Relaxed structures from a DFT study of one V atom on free-standing monolayer h-BN with a single B vacancy

They can include metastable forms and reference structures, such as a clean host or a free molecule. Learned potentials proposed many of the starting structures, and made any amorphous part.

A slab (B35N36V), relaxed in r2SCAN+rVV10:
72
Lattice="14.9964 0 0 -7.4982 12.9873 0 0 0 14" pbc="T T F"
N -1.25 7.936 6.115
N 1.25 7.936 6.118
B 0 8.658 6.11
N 0 10.101 6.115
B 7.496 0.002 6.188
N 7.496 1.445 6.218
N 8.745 3.609 6.247
B 7.495 4.33 6.241
N -2.504 5.776 6.183
N -0.001 5.774 6.189
N 2.5 5.774 6.194
N 4.998 5.772 6.227
N 9.994 5.773 6.218
B -1.251 6.494 6.155
B 1.25 6.494 6.161
B 3.749 6.493 6.198
B 11.244 6.493 6.188
N -3.748 7.933 6.186
N 3.748 7.934 6.195
B -2.499 8.656 6.158
B 2.499 8.657 6.161
N -2.496 10.099 6.195
N 2.497 10.1 6.19
B -1.248 10.823 6.159
B 1.248 10.823 6.156
N -1.247 12.266 6.186
N 1.244 12.267 6.184
B 5.01 0 6.297
B 9.983 0.002 6.291
N 4.997 1.443 6.323
N 9.994 1.446 6.32
B 6.245 2.166 6.255
B 8.746 2.167 6.253
N 3.747 3.605 6.323
N 6.246 3.608 6.25
N 11.243 3.608 6.319
B -0.002 4.338 6.329
B 2.502 4.335 6.296
B 4.996 4.328 6.259
B 9.994 4.329 6.253
B 12.488 4.34 6.29
N 7.496 5.773 6.251
B 6.248 6.496 6.259
B 8.745 6.495 6.256
N 6.25 7.939 6.324
N 8.746 7.938 6.324
B -4.994 8.648 6.298
B 4.995 8.652 6.297
B -3.738 10.816 6.347
B 3.74 10.819 6.33
B 3.744 2.161 6.422
B 11.244 2.166 6.421
N -1.263 3.633 6.398
N 1.256 3.625 6.397
B 7.499 8.664 6.424
N -4.982 10.08 6.417
N 4.987 10.087 6.398
N -3.723 12.261 6.416
N 3.72 12.264 6.4
N 2.504 1.44 6.643
N 12.486 1.449 6.644
N 7.502 10.098 6.644
B -1.267 2.219 6.684
B 1.256 2.205 6.668
B -6.204 10.785 6.716
B 6.216 10.796 6.67
B -4.944 12.967 6.716
B 4.942 12.975 6.685
N -0.008 1.61 6.986
N 6.099 12.189 6.988
N -6.083 12.17 7.08
V 14.984 0.007 7.89

A slab (B35N36V), relaxed in r2SCAN+rVV10:
72
Lattice="14.9964 0 0 -7.4982 12.9873 0 0 0 14" pbc="T T F"
N -1.252 7.938 6.112
N 1.248 7.938 6.113
B -0.002 8.66 6.108
N -0.002 10.103 6.118
B 7.496 0.002 6.2
N 7.496 1.444 6.229
B 7.496 4.327 6.24
N -2.503 5.776 6.183
N -0.002 5.777 6.192
N 2.5 5.776 6.185
N 4.998 5.77 6.218
N 7.496 5.77 6.247
N 9.995 5.77 6.216
B -1.253 6.496 6.155
B 1.249 6.496 6.156
B 3.749 6.492 6.187
B 11.244 6.492 6.185
N -3.749 7.932 6.181
N 3.746 7.933 6.184
B -2.502 8.658 6.153
B 2.498 8.658 6.156
N -2.5 10.101 6.188
N 2.496 10.101 6.191
B -1.251 10.824 6.161
B 1.247 10.824 6.162
N -1.25 12.267 6.196
N 1.246 12.267 6.197
B 5.004 0.001 6.297
B 9.989 0.001 6.3
N 4.994 1.444 6.324
N 9.999 1.444 6.326
B 6.244 2.164 6.26
B 8.748 2.164 6.261
N 3.747 3.607 6.323
N 6.246 3.607 6.25
N 8.746 3.607 6.251
N 11.246 3.607 6.323
B -0.002 4.344 6.345
B 2.503 4.34 6.296
B 4.997 4.327 6.255
B 9.996 4.327 6.255
B 12.489 4.34 6.296
B 6.248 6.492 6.253
B 8.745 6.492 6.252
N 6.247 7.934 6.32
N 8.745 7.934 6.319
B 4.992 8.646 6.292
B 10.001 8.646 6.29
B -3.744 10.818 6.329
B 3.74 10.818 6.333
B 3.741 2.164 6.423
B 11.251 2.164 6.425
N -1.261 3.634 6.416
N 1.257 3.634 6.416
B 7.496 8.656 6.422
N -4.985 10.078 6.399
N 4.982 10.079 6.402
N -3.733 12.264 6.397
N 3.73 12.264 6.401
N 2.497 1.45 6.644
N 12.495 1.45 6.646
N 7.496 10.09 6.645
B -1.262 2.224 6.719
B 1.258 2.224 6.717
B -6.212 10.781 6.685
B 6.208 10.781 6.687
B -4.963 12.974 6.669
B 4.959 12.974 6.672
N -6.11 12.176 6.985
N 6.107 12.176 6.988
N -0.002 1.638 7.084
V 7.498 12.974 7.892
